Relaxed structures: Fd-3m YPt2(110) on F-43m ZnS(110)

1 cell of YPt2(110) on 2 of ZnS(110), with [1-10] along [001]; the film is strained by −0.5% and −0.5% in the plane and +0.6% along its normal. The learned potential PET-MAD placed the film on the substrate, for up to three pairs of terminations. DFT then relaxed up to 6 Å on each side of the interface, with the rest of the substrate held and the rest of the film rigid, and the same atoms of each slab alone.

The interface (20 Pt, 20 S, 10 Y and 20 Zn atoms), relaxed in r2SCAN+rVV10:
70
Lattice="0 5.3705 0 -7.595 0 0 0 0 44.8" pbc="T T F"
S -3.799 4.121 6.942
S -0.002 4.121 6.942
Zn -5.699 3.067 7.507
Zn -1.902 3.067 7.507
Zn -7.593 5.366 8.882
Zn -3.796 5.366 8.882
S -5.695 1.343 8.984
S -1.898 1.343 8.984
S -7.594 4.047 10.841
S -3.796 4.047 10.841
Zn -5.695 2.696 10.89
Zn -1.898 2.696 10.89
Zn -3.798 0 12.761
Zn 0 0 12.761
S -5.696 1.343 12.761
S -1.899 1.343 12.761
Zn -5.696 2.685 14.659
Zn -1.899 2.685 14.659
S -3.798 4.028 14.659
S 0 4.028 14.659
Zn -3.798 0 16.558
Zn 0 0 16.558
S -5.696 1.343 16.558
S -1.899 1.343 16.558
Zn -5.696 2.685 18.457
Zn -1.899 2.685 18.457
S -3.798 4.028 18.457
S 0 4.028 18.457
Zn -0.021 0.03 20.335
S -5.679 1.316 20.317
S -1.92 1.351 20.353
Zn -3.78 5.334 20.411
Zn -5.655 2.767 22.094
S -0.022 3.988 22.175
Zn -1.963 2.689 22.252
S -3.79 4.098 22.403
S -5.644 1.512 24.033
Zn -7.563 5.284 24.049
S -1.861 1.252 24.104
Zn -3.753 5.237 24.613
Pt -1.844 2.671 25.932
Pt -6.005 0.05 25.969
Y -6.569 2.782 26.288
Y -1.157 0.114 27.129
Pt -3.78 4.18 27.082
Pt -4.026 1.477 27.319
Pt -2.083 2.812 28.587
Pt -5.869 5.204 28.552
Y -5.098 2.602 29.711
Pt -0.29 1.208 29.865
Y -3.089 5.34 29.898
Pt -0.125 3.905 29.972
Pt -2.086 2.672 31.233
Pt -5.885 5.36 31.232
Pt -3.984 1.329 32.59
Y -6.826 2.67 32.591
Pt -3.987 4.014 32.588
Y -1.147 5.359 32.59
Pt -2.096 2.676 33.957
Pt -5.874 5.359 33.961
Pt -0.2 1.318 35.243
Y -4.932 2.669 35.155
Pt -0.178 4.003 35.245
Y -3.039 5.354 35.156
Pt -1.812 2.674 36.926
Pt -6.173 5.362 36.937
Pt -3.988 1.331 37.55
Pt -3.991 4.016 37.549
Y -6.693 2.675 37.887
Y -1.287 5.358 37.888

The strained slab of Fd-3m YPt2(110) alone (20 Pt and 10 Y atoms), relaxed in r2SCAN+rVV10:
30
Lattice="0 5.3705 0 -7.595 0 0 0 0 25.6" pbc="T T F"
Pt -6.275 0.008 6.85
Pt -1.743 2.693 6.852
Y -1.285 0.011 7.89
Y -6.73 2.696 7.884
Pt -4.001 1.358 8.073
Pt -4.019 4.043 8.071
Pt -5.852 0.03 9.428
Pt -2.169 2.717 9.429
Y -3.045 0.012 10.745
Pt -0.246 1.324 10.721
Y -4.978 2.697 10.745
Pt -0.18 4.009 10.723
Pt -5.91 0.028 12.086
Pt -2.111 2.71 12.086
Y -1.172 0.027 13.443
Pt -4.01 1.368 13.444
Y -6.851 2.709 13.445
Pt -4.012 4.052 13.441
Pt -5.899 0.027 14.814
Pt -2.121 2.715 14.811
Y -3.065 0.022 16.01
Y -4.957 2.708 16.008
Pt -0.225 1.356 16.097
Pt -0.204 4.042 16.099
Pt -6.198 0.031 17.791
Pt -1.837 2.713 17.779
Pt -4.013 1.369 18.403
Pt -4.016 4.054 18.403
Y -1.312 0.026 18.742
Y -6.718 2.714 18.741

The interface (20 Pt, 20 S, 10 Y and 20 Zn atoms), relaxed in r2SCAN+rVV10:
70
Lattice="0 5.3705 0 -7.595 0 0 0 0 44.8" pbc="T T F"
S -3.799 4.121 6.76
S -0.002 4.121 6.76
Zn -5.699 3.067 7.325
Zn -1.902 3.067 7.325
Zn -7.593 5.366 8.7
Zn -3.796 5.366 8.7
S -5.695 1.343 8.801
S -1.898 1.343 8.801
Zn -5.695 2.696 10.708
Zn -1.898 2.696 10.708
S -7.594 4.047 10.658
S -3.796 4.047 10.658
Zn -3.798 0 12.578
Zn 0 0 12.578
S -5.696 1.343 12.578
S -1.899 1.343 12.578
Zn -5.696 2.685 14.477
Zn -1.899 2.685 14.477
S -3.798 4.028 14.477
S 0 4.028 14.477
Zn -3.798 0 16.376
Zn 0 0 16.376
S -5.696 1.343 16.376
S -1.899 1.343 16.376
Zn -5.696 2.685 18.274
Zn -1.899 2.685 18.274
S -3.798 4.028 18.274
S 0 4.028 18.274
Zn -3.762 0.053 20.128
S -5.725 1.281 20.101
S -1.878 1.379 20.211
Zn -0.041 5.326 20.236
Zn -5.761 2.69 21.889
S -3.829 3.979 21.936
Zn -1.884 2.707 22.176
S -7.586 4.052 22.22
S -5.7 1.457 23.833
S -1.756 1.019 23.88
Zn -4.089 5.02 23.959
Zn -6.936 4.971 24.457
Pt -2.888 2.759 24.971
Y -0.038 2.402 25.761
Pt -5.037 3.974 26.114
Y -2.224 5.245 26.31
Pt -4.945 1.29 26.433
Pt -7.129 5.194 27.18
Pt -3.196 2.833 27.655
Pt -1.183 1.363 28.738
Y -6.059 2.644 28.817
Y -4.115 5.37 28.946
Pt -1.226 4.039 28.975
Pt -6.844 0.017 30.121
Pt -3.046 2.585 30.25
Pt -4.987 1.32 31.573
Y -0.234 2.661 31.574
Pt -4.99 4.005 31.57
Y -2.15 5.35 31.572
Pt -3.055 2.667 32.853
Pt -6.828 5.35 32.999
Pt -1.19 1.312 34.225
Y -5.98 2.661 34.227
Pt -1.177 4.002 34.227
Y -4.043 5.346 34.204
Pt -3.117 2.665 35.498
Pt -7.236 5.352 35.975
Pt -5.06 1.309 36.685
Pt -5.063 4.019 36.686
Y -0.164 2.661 37.053
Y -2.357 5.347 37.102
Pt -2.728 2.661 38.068

The strained slab of Fd-3m YPt2(110) alone (20 Pt and 10 Y atoms), relaxed in r2SCAN+rVV10:
30
Lattice="0 5.3705 0 -7.595 0 0 0 0 26.88" pbc="T T F"
Pt -2.809 2.631 6.939
Y -0.255 2.631 8.039
Y -2.409 5.316 7.966
Pt -5.123 1.276 8.343
Pt -5.125 3.986 8.342
Pt -7.293 5.316 9.035
Pt -3.161 2.634 9.502
Pt -1.232 1.276 10.795
Y -6.011 2.629 10.826
Pt -1.217 3.968 10.797
Y -4.073 5.314 10.836
Pt -3.114 2.632 12.133
Pt -6.878 5.318 12.062
Pt -5.017 1.287 13.483
Y -0.264 2.628 13.484
Pt -5.02 3.972 13.48
Y -2.18 5.317 13.482
Pt -3.085 2.634 14.764
Pt -6.858 5.317 14.909
Pt -1.22 1.279 16.135
Y -6.01 2.628 16.137
Pt -1.207 3.969 16.138
Y -4.073 5.313 16.114
Pt -3.147 2.632 17.408
Pt -7.266 5.319 17.886
Pt -5.09 1.276 18.595
Pt -5.093 3.986 18.597
Y -0.194 2.628 18.963
Y -2.387 5.314 19.012
Pt -2.758 2.627 19.979

The interface (20 Pt, 20 S, 10 Y and 20 Zn atoms), relaxed in r2SCAN+rVV10:
70
Lattice="0 5.3705 0 -7.595 0 0 0 0 44.8" pbc="T T F"
S -3.799 4.121 6.828
S -0.002 4.121 6.828
Zn -5.699 3.067 7.393
Zn -1.902 3.067 7.393
Zn -7.593 5.366 8.768
Zn -3.796 5.366 8.768
S -5.695 1.343 8.87
S -1.898 1.343 8.87
S -7.594 4.047 10.727
S -3.796 4.047 10.727
Zn -5.695 2.696 10.776
Zn -1.898 2.696 10.776
Zn -3.798 0 12.646
Zn 0 0 12.646
S -5.696 1.343 12.646
S -1.899 1.343 12.646
Zn -5.696 2.685 14.545
Zn -1.899 2.685 14.545
S -3.798 4.028 14.545
S 0 4.028 14.545
Zn -3.798 0 16.444
Zn 0 0 16.444
S -5.696 1.343 16.444
S -1.899 1.343 16.444
Zn -5.696 2.685 18.343
Zn -1.899 2.685 18.343
S -3.798 4.028 18.343
S 0 4.028 18.343
S -5.698 1.292 20.183
Zn -3.772 5.359 20.249
S -1.905 1.359 20.255
Zn -0.033 5.363 20.274
Zn -5.718 2.735 21.958
S -3.797 4.015 22.148
Zn -1.892 2.641 22.203
S -0.017 4.025 22.192
S -5.84 1.5 23.879
S -1.825 1.168 24.023
Zn -4.133 5.296 24.062
Zn -7.239 5.041 24.313
Y -0.009 2.324 25.927
Pt -4.716 3.847 26.136
Y -2.126 5.124 26.256
Pt -4.881 1.206 26.386
Pt -6.987 4.964 26.972
Pt -2.831 2.498 27.334
Pt -0.97 1.08 28.655
Y -5.829 2.399 28.79
Pt -1.014 3.762 28.795
Y -3.956 5.112 28.799
Pt -6.653 5.115 29.956
Pt -2.869 2.345 30.068
Pt -4.803 1.048 31.39
Y -0.05 2.389 31.391
Pt -4.806 3.732 31.388
Y -1.965 5.077 31.389
Pt -2.905 2.394 32.747
Pt -6.701 5.076 32.748
Pt -1.005 1.052 34.089
Y -5.778 2.392 34.1
Pt -1.007 3.738 34.089
Y -3.83 5.076 34.103
Pt -2.933 2.392 35.384
Pt -6.676 5.075 35.388
Pt -4.801 1.048 36.722
Pt -4.805 3.732 36.724
Y -7.512 2.388 37.041
Y -2.099 5.074 37.042
Pt -2.564 2.389 37.975
Pt -7.051 5.077 37.979

The strained slab of Fd-3m YPt2(110) alone (20 Pt and 10 Y atoms), relaxed in r2SCAN+rVV10:
30
Lattice="0 5.3705 0 -7.595 0 0 0 0 25.6" pbc="T T F"
Y -7.515 2.385 6.9
Y -2.12 5.07 6.899
Pt -4.797 1.034 7.136
Pt -4.838 3.72 7.135
Pt -2.67 2.411 7.869
Pt -6.966 5.095 7.868
Pt -1.18 0.85 9.496
Pt -0.859 3.535 9.497
Y -5.735 2.331 9.582
Y -3.9 5.016 9.581
Pt -2.93 2.409 10.772
Pt -6.704 5.096 10.772
Pt -4.816 1.051 12.161
Y -0.062 2.392 12.162
Pt -4.819 3.736 12.159
Y -1.978 5.081 12.161
Pt -2.918 2.397 13.518
Pt -6.714 5.079 13.519
Pt -1.018 1.055 14.861
Y -5.791 2.395 14.871
Pt -1.02 3.742 14.86
Y -3.843 5.079 14.874
Pt -2.946 2.396 16.155
Pt -6.689 5.078 16.16
Pt -4.814 1.051 17.493
Pt -4.818 3.735 17.495
Y -7.525 2.392 17.812
Y -2.112 5.077 17.813
Pt -2.577 2.392 18.746
Pt -7.064 5.081 18.75
